Relaxed structures: Pnnm OsAs2(010) on I-42d ZnCN2(110)

4 cells of OsAs2(010) on 2 of ZnCN2(110), with [100] along [001]; the film is strained by +1.5% and +0.7% in the plane and −0.2% along its normal. The learned potential PET-MAD placed the film on the substrate, for up to three pairs of terminations. DFT then relaxed up to 6 Å on each side of the interface, with the rest of the substrate held and the rest of the film rigid, and the same atoms of each slab alone.

The interface (64 As, 24 C, 48 N, 32 Os and 24 Zn atoms), relaxed in r2SCAN+rVV10:
192
Lattice="5.4492 0 0 0 12.2934 0 0 0 56" pbc="T T F"
N 3.701 1.43 7.205
N 0.976 7.576 7.205
C 4.797 1.826 7.433
C 2.072 7.973 7.433
N 0.507 2.255 7.641
N 3.232 8.402 7.641
Zn 0.602 4.112 8.021
N 4.515 5.273 7.957
Zn 3.327 10.259 8.021
N 1.791 11.42 7.957
Zn 2.042 1.153 8.081
Zn 4.766 7.299 8.081
C 3.394 4.938 8.31
C 0.67 11.084 8.31
N 2.289 4.678 8.747
N 5.013 10.825 8.747
N 2.243 1.418 10.136
N 4.968 7.565 10.136
C 3.361 1.137 10.53
C 0.636 7.284 10.53
Zn 2.045 4.971 10.73
Zn 4.769 11.118 10.73
N 4.482 0.795 10.884
N 1.757 6.941 10.884
N 0.428 3.847 10.979
N 3.153 9.993 10.979
Zn 0.665 1.841 11.223
Zn 3.389 7.987 11.223
C 4.77 4.223 11.34
C 2.046 10.37 11.34
N 3.667 4.548 11.743
N 0.943 10.694 11.743
N 0.929 1.615 13.211
N 3.653 7.761 13.211
C 2.043 1.948 13.596
C 4.768 8.095 13.596
Zn 3.406 4.331 13.728
Zn 0.681 10.477 13.728
N 3.158 2.333 13.93
N 0.433 8.48 13.93
N 1.796 5.407 14.085
N 4.52 11.553 14.085
Zn 4.768 1.258 14.287
Zn 2.043 7.404 14.287
C 0.681 5.022 14.419
C 3.406 11.168 14.419
N 5.016 4.688 14.804
N 2.291 10.835 14.804
N 5.016 1.459 16.284
N 2.291 7.606 16.284
C 0.681 1.125 16.669
C 3.406 7.272 16.669
Zn 4.768 4.889 16.802
Zn 2.043 11.036 16.802
N 1.796 0.74 17.003
N 4.52 6.887 17.003
N 3.158 3.813 17.159
N 0.433 9.96 17.159
Zn 3.406 1.816 17.36
Zn 0.681 7.963 17.36
C 2.043 4.198 17.492
C 4.768 10.345 17.492
N 0.929 4.532 17.878
N 3.653 10.679 17.878
N 3.689 1.514 19.315
N 0.915 7.753 19.359
C 4.796 1.876 19.685
C 2.033 8.083 19.729
Zn 0.639 4.321 19.899
Zn 3.423 10.428 19.866
N 0.456 2.282 19.995
N 3.154 8.464 20.047
N 4.449 5.391 20.144
N 1.788 11.485 20.247
Zn 2.054 1.203 20.315
C 3.36 4.979 20.532
Zn 4.738 7.36 20.452
C 0.68 11.123 20.606
N 2.276 4.607 20.957
N 5.01 10.815 21.016
N 2.304 1.526 22.29
N 5.128 7.601 22.408
C 0.858 7.323 22.636
C 3.397 1.21 22.727
N 0.061 3.926 22.741
N 2.01 6.964 22.844
Zn 1.847 4.914 22.989
Zn 4.905 11.144 22.96
N 4.504 0.847 23.116
Zn 0.66 2.056 23.169
C 4.467 4.107 23.37
Zn 3.662 7.442 23.877
N 3.423 10.302 23.996
C 2.32 10.804 23.985
N 1.188 11.336 24.021
N 3.456 4.233 24.058
As 0.514 8.623 25.427
As 0.546 5.622 25.473
As 0.583 2.51 25.587
As 0.547 11.664 25.864
Os 4.253 4.042 26.344
Os 4.286 0.986 26.422
Os 4.253 7.151 26.359
Os 4.221 10.174 26.406
As 2.417 5.612 27.109
As 2.377 8.597 27.12
As 2.461 2.544 27.164
As 2.544 11.713 27.244
As 5.128 0.989 28.64
As 5.137 4.065 28.564
As 5.133 7.096 28.585
As 5.122 10.136 28.625
Os 1.478 2.499 29.415
Os 1.484 5.579 29.422
Os 1.469 8.635 29.427
Os 1.463 11.737 29.406
As 3.255 4.051 30.231
As 3.263 7.104 30.244
As 3.225 0.976 30.26
As 3.223 10.162 30.255
As 0.527 2.511 31.678
As 0.527 5.585 31.678
As 0.527 8.658 31.678
As 0.527 11.731 31.678
Os 4.197 0.955 32.505
Os 4.197 4.028 32.505
Os 4.197 7.101 32.505
Os 4.197 10.175 32.505
As 2.415 2.48 33.325
As 2.415 5.553 33.325
As 2.415 8.627 33.325
As 2.415 11.7 33.325
As 5.144 0.944 34.773
As 5.144 4.017 34.773
As 5.144 7.09 34.773
As 5.144 10.164 34.773
Os 1.475 2.488 35.595
Os 1.475 5.561 35.595
Os 1.475 8.635 35.595
Os 1.475 11.708 35.595
As 3.256 0.97 36.42
As 3.256 4.043 36.42
As 3.256 7.117 36.42
As 3.256 10.19 36.42
As 0.527 2.511 37.863
As 0.527 5.585 37.863
As 0.527 8.658 37.863
As 0.527 11.731 37.863
Os 4.197 0.955 38.69
Os 4.197 4.028 38.69
Os 4.197 7.101 38.69
Os 4.197 10.175 38.69
As 2.415 2.48 39.51
As 2.415 5.553 39.51
As 2.415 8.627 39.51
As 2.415 11.7 39.51
As 5.144 0.944 40.958
As 5.144 4.017 40.958
As 5.144 7.09 40.958
As 5.144 10.164 40.958
Os 1.475 2.488 41.78
Os 1.475 5.561 41.78
Os 1.475 8.635 41.78
Os 1.475 11.708 41.78
As 3.256 0.97 42.604
As 3.256 4.043 42.604
As 3.256 7.117 42.604
As 3.256 10.19 42.604
As 0.5 2.492 44.031
As 0.5 5.565 44.031
As 0.5 8.639 44.031
As 0.5 11.712 44.031
Os 4.204 0.956 44.862
Os 4.204 4.029 44.862
Os 4.204 7.103 44.862
Os 4.204 10.176 44.862
As 2.408 2.494 45.659
As 2.408 5.567 45.659
As 2.408 8.641 45.659
As 2.408 11.714 45.659
As 5.175 0.96 47.155
As 5.175 4.033 47.155
As 5.175 7.106 47.155
As 5.175 10.18 47.155
Os 1.565 2.496 47.828
Os 1.565 5.57 47.828
Os 1.565 8.643 47.828
Os 1.565 11.716 47.828
As 3.235 0.96 48.826
As 3.235 4.033 48.826
As 3.235 7.106 48.826
As 3.235 10.18 48.826

The strained slab of Pnnm OsAs2(010) alone (64 As and 32 Os atoms), relaxed in r2SCAN+rVV10:
96
Lattice="5.4492 0 0 0 12.2934 0 0 0 38.4" pbc="T T F"
As 0.47 2.514 7.496
As 0.47 5.588 7.496
As 0.47 8.661 7.496
As 0.47 11.735 7.497
Os 4.241 0.978 8.517
Os 4.241 4.051 8.517
Os 4.242 7.124 8.517
Os 4.241 10.198 8.517
As 2.386 2.515 9.175
As 2.386 5.588 9.175
As 2.386 8.661 9.175
As 2.386 11.735 9.175
As 5.111 0.978 10.668
As 5.111 4.052 10.668
As 5.111 7.125 10.668
As 5.111 10.198 10.668
Os 1.448 2.516 11.475
Os 1.448 5.589 11.475
Os 1.448 8.662 11.475
Os 1.448 11.736 11.475
As 3.212 0.978 12.302
As 3.212 4.051 12.302
As 3.212 7.124 12.302
As 3.212 10.198 12.302
As 0.507 2.525 13.735
As 0.507 5.598 13.735
As 0.507 8.672 13.735
As 0.507 11.745 13.735
Os 4.176 0.968 14.562
Os 4.176 4.041 14.562
Os 4.176 7.115 14.562
Os 4.176 10.188 14.562
As 2.395 2.494 15.382
As 2.395 5.567 15.382
As 2.395 8.64 15.382
As 2.395 11.714 15.382
As 5.123 0.957 16.83
As 5.123 4.03 16.83
As 5.123 7.104 16.83
As 5.123 10.177 16.83
Os 1.454 2.502 17.652
Os 1.454 5.575 17.652
Os 1.454 8.648 17.652
Os 1.454 11.722 17.652
As 3.236 0.984 18.476
As 3.236 4.057 18.476
As 3.236 7.13 18.476
As 3.236 10.204 18.476
As 0.507 2.525 19.92
As 0.507 5.598 19.92
As 0.507 8.672 19.92
As 0.507 11.745 19.92
Os 4.176 0.968 20.747
Os 4.176 4.041 20.747
Os 4.176 7.115 20.747
Os 4.176 10.188 20.747
As 2.395 2.494 21.567
As 2.395 5.567 21.567
As 2.395 8.64 21.567
As 2.395 11.714 21.567
As 5.123 0.957 23.014
As 5.123 4.03 23.014
As 5.123 7.104 23.014
As 5.123 10.177 23.014
Os 1.454 2.502 23.837
Os 1.454 5.575 23.837
Os 1.454 8.648 23.837
Os 1.454 11.722 23.837
As 3.236 0.984 24.661
As 3.236 4.057 24.661
As 3.236 7.13 24.661
As 3.236 10.204 24.661
As 0.479 2.506 26.087
As 0.479 5.579 26.087
As 0.479 8.652 26.087
As 0.479 11.726 26.087
Os 4.183 0.97 26.919
Os 4.183 4.043 26.919
Os 4.183 7.117 26.919
Os 4.183 10.19 26.919
As 2.388 2.508 27.716
As 2.388 5.581 27.716
As 2.388 8.654 27.716
As 2.388 11.728 27.716
As 5.155 0.973 29.212
As 5.155 4.047 29.212
As 5.155 7.12 29.212
As 5.155 10.193 29.212
Os 1.545 2.51 29.885
Os 1.545 5.583 29.885
Os 1.545 8.657 29.885
Os 1.545 11.73 29.885
As 3.214 0.973 30.883
As 3.214 4.047 30.883
As 3.214 7.12 30.883
As 3.214 10.193 30.883
